Relaxed structures from a DFT study of Hf on Al's site paired with one Al vacancy in HfAl (Cmcm)

They can include metastable forms and reference structures, such as a clean host or a free molecule. Learned potentials proposed many of the starting structures, and made any amorphous part.

A periodic cell (Al46Hf49), relaxed in r2SCAN:
95
Lattice="-9.7495 0 8.5434 -9.7495 0 -8.5434 0 -10.8201 -8.5434" pbc="T T T"
Al -8.077 -10.098 -13.885
Al -11.423 -10.044 -13.883
Al -9.645 -6.172 -11.762
Hf -13.018 -9.027 -11.746
Hf -9.725 -9.044 -11.738
Al -6.7 -8.968 -11.376
Al -4.918 -10.16 -9.721
Hf -11.355 -7.168 -9.675
Al -14.591 -10.074 -9.603
Al -11.412 -10.042 -9.595
Hf -14.618 -7.195 -9.608
Al -9.775 -4.657 -9.616
Hf -9.77 -1.796 -9.643
Al -8.193 -10.096 -9.549
Hf -8.162 -7.181 -9.525
Hf -4.858 -7.174 -9.503
Hf -16.231 -9.101 -7.507
Hf -3.274 -9.061 -7.528
Al -16.251 -6.167 -7.518
Al -12.937 -6.166 -7.51
Al -9.816 -6.161 -7.455
Al -3.185 -6.172 -7.459
Hf -8.151 -3.654 -7.471
Hf -11.382 -3.612 -7.488
Al -8.225 -0.767 -7.504
Al -11.386 -0.749 -7.49
Hf -13.066 -9.079 -7.388
Hf -6.489 -9.081 -7.448
Hf -9.786 -9.041 -7.428
Al -6.517 -6.174 -7.45
Hf -6.568 -1.866 -5.456
Hf -17.861 -7.239 -5.424
Hf -14.581 -7.205 -5.442
Hf -4.867 -7.192 -5.363
Al -16.246 -4.634 -5.4
Al -12.998 -4.648 -5.36
Hf -13.008 -1.775 -5.35
Al -11.456 -10.067 -5.293
Al -8.117 -10.054 -5.331
Al -4.846 -10.065 -5.344
Hf -11.392 -7.178 -5.294
Hf -8.137 -7.171 -5.34
Hf -1.607 -7.163 -5.3
Al -6.49 -4.682 -5.338
Al -3.256 -4.659 -5.342
Al -9.773 -4.631 -5.335
Hf -9.77 -1.739 -5.312
Hf -14.876 -10.217 -4.868
Hf -6.479 -9.072 -3.199
Hf -9.744 -9.03 -3.219
Hf -16.217 -6.263 -3.213
Al -6.479 -6.183 -3.212
Al -3.304 -6.152 -3.212
Al -13.097 -6.127 -3.199
Al -9.713 -6.145 -3.208
Hf -1.63 -3.657 -3.226
Hf -17.846 -3.63 -3.2
Hf -14.642 -3.623 -3.192
Hf -11.391 -3.64 -3.212
Hf -8.101 -3.631 -3.212
Hf -4.885 -3.584 -3.233
Al -14.621 -0.758 -3.198
Al -11.435 -0.747 -3.197
Al -8.02 -0.743 -3.229
Hf -12.975 -8.941 -3.125
Al -11.344 -10.063 -1.08
Al -8.152 -10.057 -1.073
Hf -11.379 -7.164 -1.113
Hf -8.123 -7.168 -1.081
Al -6.47 -4.659 -1.097
Al -12.972 -4.646 -1.053
Al -9.77 -4.633 -1.083
Al -3.255 -4.636 -1.091
Hf -9.736 -1.742 -1.107
Hf -3.264 -1.74 -1.107
Al -16.259 -4.637 -1.024
Hf -13.006 -1.781 -1.042
Hf -6.504 -1.805 -1.019
Hf -16.251 -1.732 -1.024
Al -9.774 -6.165 1.049
Hf -8.124 -3.639 1.019
Hf -4.867 -3.628 1.032
Al -4.853 -0.746 1.044
Hf -9.755 -9.046 1.086
Hf -14.615 -3.665 1.068
Hf -11.365 -3.62 1.079
Al -8.155 -0.766 1.088
Al -14.601 -0.739 1.124
Al -11.352 -0.749 1.071
Al -9.724 -4.655 3.191
Hf -12.966 -1.8 3.188
Hf -9.749 -1.768 3.212
Hf -6.486 -1.731 3.165
Al -11.369 -0.752 5.327
Al -8.109 -0.756 5.34

A periodic cell (Al46Hf49), relaxed in r2SCAN:
95
Lattice="-9.7495 0 8.5434 -9.7495 0 -8.5434 0 -10.8201 -8.5434" pbc="T T T"
Al -11.384 -10.048 -13.855
Al -8.099 -10.083 -13.849
Hf -13.023 -9.081 -11.731
Hf -9.723 -9.028 -11.735
Hf -6.492 -9.02 -11.685
Al -9.7 -6.162 -11.717
Al -14.66 -10.082 -9.596
Al -11.387 -10.055 -9.619
Al -8.136 -10.13 -9.605
Al -4.836 -10.101 -9.595
Hf -14.636 -7.21 -9.613
Hf -11.394 -7.153 -9.608
Al -9.595 -4.682 -9.624
Hf -8.242 -7.345 -9.47
Hf -4.769 -7.255 -9.532
Hf -9.751 -1.787 -9.512
Al -6.503 -6.088 -7.615
Hf -9.788 -9.067 -7.477
Hf -6.482 -9.075 -7.479
Hf -13.004 -9.045 -7.487
Hf -3.224 -9.034 -7.463
Al -16.22 -6.155 -7.467
Al -9.8 -6.165 -7.452
Al -3.205 -6.148 -7.462
Hf -11.353 -3.649 -7.517
Hf -16.235 -9.018 -7.423
Al -13.043 -6.175 -7.445
Hf -8.121 -3.645 -7.388
Al -11.418 -0.76 -7.439
Al -8.088 -0.753 -7.441
Al -8.134 -10.044 -5.387
Hf -4.892 -7.178 -5.383
Hf -8.101 -7.138 -5.404
Al -6.465 -4.674 -5.357
Al -11.406 -10.069 -5.336
Al -4.85 -10.061 -5.346
Al -14.604 -10.036 -5.315
Hf -17.84 -7.219 -5.342
Hf -11.391 -7.196 -5.3
Hf -1.596 -7.14 -5.303
Al -16.405 -4.651 -5.321
Al -9.78 -4.655 -5.325
Al -12.935 -4.644 -5.333
Al -3.26 -4.642 -5.326
Hf -13.019 -1.766 -5.282
Hf -9.741 -1.765 -5.342
Hf -6.493 -1.79 -5.325
Hf -14.712 -7.088 -5.227
Hf -14.657 -3.582 -3.271
Hf -12.981 -9.059 -3.177
Hf -9.738 -9.052 -3.202
Hf -6.504 -9.017 -3.233
Al -9.708 -6.185 -3.207
Al -6.494 -6.167 -3.215
Al -3.298 -6.177 -3.206
Al -13.043 -6.145 -3.163
Hf -8.108 -3.678 -3.2
Hf -11.361 -3.635 -3.195
Hf -4.885 -3.625 -3.217
Hf -1.561 -3.638 -3.192
Al -17.951 -3.537 -3.216
Al -11.332 -0.751 -3.196
Al -8.118 -0.786 -3.198
Al -14.748 -0.749 -3.198
Al -4.897 -0.749 -3.199
Hf -16.403 -5.944 -2.82
Hf -11.362 -7.192 -1.076
Al -9.782 -4.671 -1.077
Al -6.437 -4.658 -1.076
Al -3.297 -4.652 -1.067
Al -13.013 -4.634 -1.082
Hf -13.044 -1.761 -1.107
Hf -9.751 -1.792 -1.069
Hf -6.489 -1.78 -1.054
Hf -3.225 -1.778 -1.101
Al -11.362 -10.071 -1.045
Al -8.098 -10.028 -0.999
Hf -8.099 -7.133 -1.029
Hf -16.244 -1.889 -0.982
Hf -8.121 -3.653 0.962
Al -11.418 -0.763 1.047
Al -8.145 -0.771 1.05
Hf -9.742 -9.062 1.116
Al -9.752 -6.174 1.077
Hf -14.622 -3.648 1.062
Hf -11.364 -3.641 1.086
Hf -4.889 -3.644 1.121
Al -14.61 -0.758 1.096
Al -4.812 -0.769 1.062
Hf -9.765 -1.782 3.144
Hf -6.496 -1.757 3.109
Al -9.65 -4.655 3.206
Hf -12.976 -1.765 3.242
Al -11.286 -0.766 5.354
Hf -8.097 -0.813 5.368

A periodic cell (Al46Hf49), relaxed in r2SCAN:
95
Lattice="-9.7495 0 8.5434 -9.7495 0 -8.5434 0 -10.8201 -8.5434" pbc="T T T"
Al -11.422 -10.061 -13.89
Al -7.981 -10.095 -13.878
Hf -9.687 -9.047 -11.764
Al -6.576 -8.949 -11.759
Al -9.662 -6.175 -11.768
Hf -13.011 -9.034 -11.74
Hf -11.352 -7.175 -9.656
Hf -9.768 -1.784 -9.658
Al -14.592 -10.083 -9.6
Al -11.387 -10.052 -9.631
Al -8.019 -10.062 -9.622
Al -5.034 -10.059 -9.638
Hf -14.619 -7.199 -9.631
Hf -8.142 -7.191 -9.558
Al -9.783 -4.658 -9.621
Hf -4.871 -7.167 -9.524
Hf -16.247 -9.057 -7.564
Hf -12.999 -9.058 -7.473
Hf -9.74 -9.051 -7.502
Hf -3.266 -9.054 -7.534
Al -16.216 -6.163 -7.516
Al -12.983 -6.167 -7.51
Al -9.795 -6.173 -7.46
Al -6.52 -6.181 -7.463
Al -3.19 -6.179 -7.476
Hf -8.164 -3.658 -7.48
Hf -11.379 -3.633 -7.471
Al -11.421 -0.764 -7.512
Al -8.175 -0.756 -7.506
Hf -6.497 -9.063 -7.376
Hf -6.619 -1.934 -5.488
Hf -14.619 -7.291 -5.432
Hf -17.877 -7.199 -5.444
Hf -4.865 -7.19 -5.359
Al -13.033 -4.671 -5.361
Al -6.512 -4.72 -5.352
Al -3.214 -4.691 -5.362
Al -16.226 -4.617 -5.415
Al -8.158 -10.08 -5.337
Al -4.814 -10.068 -5.338
Al -11.387 -10.045 -5.333
Hf -11.42 -7.172 -5.306
Hf -8.127 -7.201 -5.345
Hf -1.602 -7.186 -5.314
Al -9.764 -4.644 -5.338
Hf -13.011 -1.799 -5.343
Hf -9.771 -1.742 -5.35
Hf -5.029 -0.538 -3.593
Hf -4.869 -3.61 -3.271
Hf -6.484 -9.087 -3.214
Hf -9.737 -9.044 -3.217
Hf -16.226 -6.223 -3.239
Al -13.124 -6.158 -3.216
Al -9.708 -6.16 -3.218
Al -6.494 -6.195 -3.216
Al -3.274 -6.159 -3.214
Hf -11.399 -3.67 -3.226
Hf -17.864 -3.64 -3.212
Hf -14.63 -3.608 -3.182
Hf -8.098 -3.618 -3.222
Hf -1.608 -3.649 -3.237
Al -14.62 -0.756 -3.199
Al -11.424 -0.766 -3.207
Al -8.076 -0.752 -3.24
Hf -13.038 -8.992 -3.148
Hf -3.338 -1.678 -1.186
Al -11.314 -10.053 -1.083
Al -8.154 -10.064 -1.088
Hf -11.396 -7.176 -1.132
Hf -8.117 -7.175 -1.073
Al -12.975 -4.65 -1.068
Al -6.475 -4.673 -1.108
Al -9.761 -4.637 -1.102
Al -3.231 -4.626 -1.099
Hf -6.466 -1.808 -1.071
Hf -9.722 -1.729 -1.111
Al -16.259 -4.634 -1.028
Hf -13.018 -1.768 -1.031
Hf -16.227 -1.728 -1.011
Al -9.793 -6.17 1.025
Hf -8.119 -3.65 1.013
Hf -11.35 -3.624 1.05
Hf -4.862 -3.609 1.011
Al -11.33 -0.737 1.048
Hf -9.732 -9.059 1.1
Hf -14.608 -3.665 1.065
Al -8.13 -0.763 1.052
Al -4.845 -0.744 1.053
Al -14.629 -0.68 1.2
Hf -12.893 -1.845 3.117
Al -9.738 -4.661 3.175
Hf -9.739 -1.782 3.207
Hf -6.476 -1.722 3.158
Al -8.085 -0.773 5.336
Al -11.42 -0.734 5.293

A periodic cell (Al46Hf49), relaxed in r2SCAN:
95
Lattice="-9.7495 0 8.5434 -9.7495 0 -8.5434 0 -10.8201 -8.5434" pbc="T T T"
Al -11.401 -10.076 -13.891
Al -8.139 -10.092 -13.922
Hf -6.455 -9.211 -11.845
Hf -9.699 -9.023 -11.824
Al -9.89 -6.161 -11.813
Hf -12.961 -9.054 -11.695
Al -14.615 -10.066 -9.614
Al -4.852 -10.104 -9.613
Al -11.232 -10.027 -9.613
Al -8.118 -9.954 -9.612
Hf -14.632 -7.205 -9.614
Hf -11.408 -7.159 -9.616
Hf -4.816 -7.181 -9.613
Al -9.522 -4.778 -9.614
Hf -9.739 -1.793 -9.614
Hf -7.111 -6.468 -7.926
Hf -11.383 -3.671 -7.552
Hf -16.234 -9.068 -7.488
Hf -12.962 -9.054 -7.532
Hf -3.257 -9.033 -7.487
Al -16.234 -6.175 -7.477
Al -13.061 -6.195 -7.452
Al -3.277 -6.14 -7.496
Al -11.381 -0.779 -7.486
Al -8.136 -0.743 -7.487
Hf -6.455 -9.217 -7.377
Hf -9.7 -9.022 -7.402
Al -9.9 -6.161 -7.413
Hf -8.139 -3.586 -7.433
Al -14.533 -10.066 -5.381
Hf -17.898 -7.196 -5.397
Hf -4.962 -7.16 -5.447
Hf -1.688 -7.209 -5.399
Al -6.552 -4.732 -5.414
Al -11.402 -10.076 -5.336
Al -8.143 -10.093 -5.305
Al -4.779 -10.066 -5.303
Hf -11.441 -7.209 -5.282
Hf -8.149 -7.196 -5.291
Al -16.299 -4.729 -5.275
Al -12.981 -4.662 -5.341
Al -3.231 -4.663 -5.344
Al -9.812 -4.642 -5.324
Hf -12.977 -1.801 -5.324
Hf -9.759 -1.764 -5.349
Hf -6.5 -1.767 -5.333
Hf -14.709 -7.16 -5.244
Hf -14.643 -3.652 -3.264
Hf -4.894 -3.663 -3.261
Hf -17.886 -3.585 -3.253
Hf -9.774 -9.058 -3.207
Hf -6.484 -9.069 -3.199
Hf -13.009 -9.033 -3.197
Al -9.781 -6.169 -3.194
Al -6.485 -6.175 -3.21
Al -3.315 -6.196 -3.235
Al -13.033 -6.14 -3.189
Hf -8.13 -3.657 -3.214
Hf -11.395 -3.628 -3.175
Al -14.603 -0.765 -3.205
Al -8.152 -0.759 -3.199
Al -4.832 -0.793 -3.22
Al -11.335 -0.742 -3.196
Hf -1.633 -3.673 -3.134
Hf -16.837 -6.45 -2.777
Al -11.39 -10.076 -1.07
Al -8.146 -10.033 -1.071
Hf -11.417 -7.17 -1.073
Hf -8.121 -7.162 -1.072
Al -9.755 -4.66 -1.071
Al -3.347 -4.678 -1.072
Al -13.022 -4.62 -1.071
Al -6.487 -4.641 -1.072
Al -16.162 -4.438 -1.067
Hf -9.732 -1.791 -1.07
Hf -3.244 -1.816 -1.071
Hf -16.249 -1.655 -1.069
Hf -12.982 -1.739 -1.07
Hf -6.504 -1.744 -1.069
Hf -11.394 -3.627 1.034
Hf -9.773 -9.059 1.066
Al -9.783 -6.17 1.051
Hf -14.641 -3.651 1.124
Hf -8.13 -3.658 1.071
Hf -4.893 -3.663 1.117
Al -14.603 -0.764 1.065
Al -8.155 -0.761 1.059
Al -4.829 -0.794 1.08
Al -11.335 -0.741 1.056
Al -9.811 -4.643 3.182
Hf -12.978 -1.8 3.183
Hf -9.76 -1.766 3.209
Hf -6.5 -1.765 3.191
Al -11.382 -0.779 5.345
Al -8.135 -0.743 5.346

A periodic cell (Al46Hf49), relaxed in r2SCAN:
95
Lattice="-9.7495 0 8.5434 -9.7495 0 -8.5434 0 -10.8201 -8.5434" pbc="T T T"
Al -8.065 -10.109 -13.973
Al -11.441 -10.087 -13.892
Al -6.378 -9.065 -12.131
Hf -9.693 -9.035 -11.918
Al -9.757 -6.149 -11.814
Hf -12.931 -9.048 -11.646
Hf -7.852 -9.481 -9.692
Hf -11.318 -7.18 -9.654
Al -14.611 -10.074 -9.624
Al -4.956 -10.115 -9.576
Al -11.115 -9.998 -9.614
Hf -14.62 -7.209 -9.599
Al -9.507 -4.774 -9.602
Hf -9.75 -1.819 -9.617
Hf -4.883 -7.222 -9.512
Hf -7.259 -6.569 -7.965
Hf -16.237 -9.064 -7.558
Hf -12.949 -9.054 -7.553
Hf -11.394 -3.638 -7.555
Hf -3.23 -9.037 -7.508
Al -16.238 -6.166 -7.5
Al -12.981 -6.19 -7.479
Al -3.208 -6.145 -7.477
Al -11.379 -0.778 -7.48
Al -8.152 -0.744 -7.517
Al -9.958 -6.13 -7.367
Hf -8.159 -3.579 -7.415
Hf -9.71 -8.99 -7.346
Hf -6.421 -9.229 -7.227
Hf -17.885 -7.186 -5.455
Hf -4.963 -7.155 -5.468
Al -14.555 -10.081 -5.416
Hf -14.674 -7.165 -5.351
Al -6.564 -4.755 -5.421
Hf -6.496 -1.843 -5.426
Al -11.411 -10.07 -5.319
Al -8.195 -10.104 -5.261
Al -4.684 -10.069 -5.267
Hf -1.644 -7.218 -5.343
Al -16.28 -4.737 -5.289
Al -12.986 -4.679 -5.324
Al -3.222 -4.652 -5.343
Al -9.838 -4.601 -5.302
Hf -12.951 -1.838 -5.289
Hf -9.719 -1.711 -5.313
Hf -11.476 -7.213 -5.21
Hf -8.162 -7.183 -5.239
Hf -17.875 -3.599 -3.268
Hf -4.91 -3.639 -3.27
Hf -13.072 -9.051 -3.178
Hf -6.482 -9.086 -3.204
Hf -9.786 -9.023 -3.197
Al -13.171 -6.173 -3.162
Al -6.456 -6.181 -3.207
Al -3.324 -6.19 -3.23
Al -9.778 -6.132 -3.18
Hf -14.678 -3.651 -3.243
Hf -8.11 -3.638 -3.219
Al -14.589 -0.771 -3.193
Al -4.94 -0.761 -3.216
Al -11.342 -0.736 -3.186
Al -8.026 -0.689 -3.177
Hf -1.621 -3.679 -3.137
Hf -11.413 -3.631 -3.147
Hf -16.71 -6.477 -2.843
Al -11.352 -10.075 -1.075
Al -8.176 -10.036 -1.087
Hf -11.426 -7.174 -1.11
Hf -8.121 -7.156 -1.083
Al -6.485 -4.651 -1.075
Al -3.342 -4.657 -1.082
Al -13.049 -4.633 -1.059
Al -9.739 -4.628 -1.068
Hf -3.258 -1.764 -1.105
Hf -16.252 -1.668 -1.063
Hf -12.956 -1.734 -1.073
Hf -9.669 -1.73 -1.091
Al -16.207 -4.479 -1.041
Hf -6.503 -1.791 -0.973
Al -9.815 -6.165 1.034
Hf -11.39 -3.598 1.025
Al -14.582 -0.775 1.039
Al -8.165 -0.675 1.038
Hf -9.77 -9.061 1.082
Hf -14.648 -3.661 1.122
Hf -4.877 -3.671 1.121
Hf -8.128 -3.637 1.083
Al -4.762 -0.799 1.12
Al -11.331 -0.725 1.057
Al -9.818 -4.644 3.168
Hf -13 -1.772 3.207
Hf -9.766 -1.777 3.199
Hf -6.489 -1.74 3.189
Al -11.351 -0.777 5.343
Al -8.145 -0.759 5.354

A periodic cell (Al46Hf49), relaxed in r2SCAN:
95
Lattice="-9.7495 0 8.5434 -9.7495 0 -8.5434 0 -10.8201 -8.5434" pbc="T T T"
Al -8.062 -10.085 -13.866
Al -11.374 -10.044 -13.871
Hf -9.695 -8.996 -11.776
Al -9.589 -6.156 -11.797
Hf -13.014 -9.058 -11.707
Hf -6.541 -9.242 -11.53
Hf -11.305 -7.187 -9.73
Al -14.756 -10.058 -9.619
Al -11.308 -10.063 -9.622
Hf -8.127 -7.205 -9.553
Hf -14.617 -7.115 -9.584
Al -9.737 -4.632 -9.631
Hf -9.698 -1.714 -9.563
Al -8.255 -10.104 -9.542
Al -4.806 -10.106 -9.526
Hf -4.857 -7.196 -9.482
Al -16.318 -8.683 -7.665
Hf -13.041 -9.034 -7.561
Al -12.781 -6.124 -7.573
Al -9.778 -6.153 -7.477
Al -3.188 -6.147 -7.463
Hf -11.312 -3.564 -7.487
Hf -8.106 -3.639 -7.48
Al -11.391 -0.713 -7.472
Al -7.929 -0.733 -7.464
Hf -6.507 -9.084 -7.445
Hf -9.791 -9.038 -7.405
Hf -3.243 -9.023 -7.439
Al -6.524 -6.17 -7.443
Hf -14.666 -6.957 -5.812
Hf -17.856 -7.214 -5.543
Hf -14.878 -9.884 -5.44
Hf -4.877 -7.172 -5.357
Al -16.313 -4.644 -5.447
Al -12.948 -4.643 -5.394
Hf -9.724 -1.737 -5.402
Al -8.142 -10.064 -5.335
Al -4.842 -10.064 -5.342
Al -11.501 -10.047 -5.322
Hf -11.4 -7.192 -5.308
Hf -8.126 -7.184 -5.337
Hf -1.616 -7.169 -5.279
Al -6.497 -4.655 -5.323
Al -9.738 -4.641 -5.342
Al -3.262 -4.637 -5.329
Hf -12.972 -1.778 -5.349
Hf -6.484 -1.798 -5.22
Hf -6.497 -9.04 -3.272
Hf -16.153 -6.379 -3.322
Al -13.141 -6.159 -3.267
Hf -14.649 -3.638 -3.251
Hf -9.753 -9.06 -3.184
Hf -13.093 -8.987 -3.167
Al -9.713 -6.175 -3.211
Al -6.498 -6.168 -3.187
Al -3.287 -6.17 -3.21
Hf -11.38 -3.664 -3.223
Hf -8.128 -3.651 -3.177
Hf -4.874 -3.652 -3.157
Hf -1.598 -3.661 -3.236
Hf -17.843 -3.626 -3.216
Al -11.332 -0.77 -3.209
Al -8.235 -0.783 -3.161
Al -14.618 -0.748 -3.234
Al -4.814 -0.74 -3.165
Hf -11.421 -7.178 -1.159
Hf -16.246 -1.851 -1.175
Al -11.411 -10.045 -1.063
Al -8.021 -10.045 -1.074
Al -16.25 -4.715 -1.075
Al -9.792 -4.676 -1.075
Al -12.998 -4.644 -1.092
Al -3.182 -4.645 -1.097
Hf -6.516 -1.757 -1.063
Hf -13.023 -1.739 -1.092
Hf -8.114 -7.134 -1.042
Al -6.504 -4.691 -1.028
Hf -9.788 -1.827 -1.017
Hf -3.22 -1.791 -1.044
Al -9.872 -6.183 1.039
Hf -4.845 -3.683 1.036
Hf -8.151 -3.649 1.013
Al -14.688 -0.819 1.023
Hf -9.686 -9.075 1.05
Hf -14.627 -3.691 1.056
Hf -11.413 -3.591 1.07
Al -8.157 -0.77 1.089
Al -4.857 -0.792 1.088
Al -11.395 -0.728 1.071
Al -9.732 -4.656 3.159
Hf -9.783 -1.76 3.185
Hf -13.045 -1.743 3.202
Hf -6.508 -1.749 3.187
Al -8.152 -0.75 5.32
Al -11.37 -0.764 5.356

A periodic cell (Al46Hf49), relaxed in r2SCAN:
95
Lattice="-9.7495 0 8.5434 -9.7495 0 -8.5434 0 -10.8201 -8.5434" pbc="T T T"
Al -8.123 -10.079 -13.885
Al -11.307 -10.047 -13.878
Hf -13.031 -9.048 -11.833
Al -9.762 -6.14 -11.781
Hf -6.51 -9.261 -11.654
Hf -9.7 -9.009 -11.726
Al -4.654 -10.16 -9.67
Al -14.539 -10.059 -9.604
Al -11.424 -10.03 -9.62
Hf -4.75 -7.267 -9.629
Hf -14.627 -7.166 -9.612
Hf -11.326 -7.178 -9.577
Hf -8.274 -7.17 -9.643
Al -9.8 -4.646 -9.599
Hf -9.76 -1.784 -9.603
Al -6.636 -9.322 -8.17
Hf -16.255 -9.079 -7.542
Hf -9.634 -9.032 -7.521
Hf -6.522 -6.465 -7.477
Al -16.261 -6.168 -7.506
Al -3.336 -6.17 -7.45
Al -13.003 -6.145 -7.484
Hf -11.373 -3.628 -7.467
Al -8.123 -0.772 -7.471
Al -11.358 -0.732 -7.469
Hf -13.008 -9.028 -7.429
Hf -3.317 -9.028 -7.407
Al -9.684 -6.173 -7.442
Hf -8.112 -3.663 -7.436
Al -11.333 -10.041 -5.372
Al -7.953 -10.045 -5.377
Al -5.095 -10.03 -5.379
Hf -17.906 -7.191 -5.393
Hf -14.604 -7.175 -5.4
Hf -11.374 -7.161 -5.353
Hf -1.629 -7.171 -5.37
Al -16.261 -4.676 -5.379
Al -12.969 -4.616 -5.351
Hf -9.753 -1.793 -5.353
Hf -13.024 -1.713 -5.353
Al -14.661 -10.076 -5.348
Al -9.794 -4.655 -5.311
Al -6.51 -4.692 -5.315
Al -3.197 -4.647 -5.324
Hf -6.51 -1.766 -5.299
Hf -8.191 -7.173 -5.22
Hf -4.822 -7.152 -5.219
Hf -13.006 -8.998 -3.287
Hf -9.721 -9.051 -3.235
Hf -16.258 -6.32 -3.163
Al -9.799 -6.158 -3.166
Al -6.515 -6.16 -3.165
Al -3.187 -6.162 -3.171
Al -13.017 -6.14 -3.223
Hf -17.872 -3.655 -3.203
Hf -4.855 -3.666 -3.203
Hf -14.636 -3.634 -3.224
Hf -11.391 -3.623 -3.18
Hf -8.139 -3.629 -3.199
Hf -1.613 -3.611 -3.203
Al -4.778 -0.8 -3.236
Al -14.611 -0.742 -3.204
Al -11.364 -0.736 -3.203
Al -8.216 -0.728 -3.175
Hf -6.503 -9.069 -3.085
Al -8.188 -10.076 -1.06
Al -11.387 -10.031 -1.073
Hf -8.132 -7.184 -1.066
Al -13.005 -4.662 -1.054
Al -3.217 -4.654 -1.065
Al -9.757 -4.637 -1.065
Al -6.507 -4.622 -1.073
Hf -13.001 -1.796 -1.054
Hf -9.765 -1.755 -1.065
Hf -16.243 -1.72 -1.072
Hf -6.484 -1.725 -1.146
Hf -11.406 -7.154 -1.034
Al -16.233 -4.632 -1.018
Hf -3.213 -1.799 -1.043
Hf -11.378 -3.629 1.049
Hf -8.122 -3.607 1.041
Al -11.345 -0.727 1.048
Al -8.098 -0.726 1.02
Hf -9.736 -9.027 1.064
Al -9.737 -6.138 1.056
Hf -14.645 -3.646 1.126
Hf -4.875 -3.638 1.052
Al -14.632 -0.76 1.072
Al -4.911 -0.76 1.059
Al -9.776 -4.618 3.18
Hf -12.967 -1.771 3.162
Hf -9.707 -1.726 3.189
Hf -6.507 -1.821 3.251
Al -8.138 -0.754 5.347
Al -11.368 -0.734 5.324
